Relaxed crystal structures

RbPtAs (P213), relaxed in r2SCAN:
{"group": "P2_13", "cell": {"a": 6.791}, "sites": [["Rb", "4a", 0.1201, 0.1201, 0.1201], ["Pt", "4a", 0.8519, 0.8519, 0.8519], ["As", "4a", 0.4036, 0.4036, 0.4036]]}
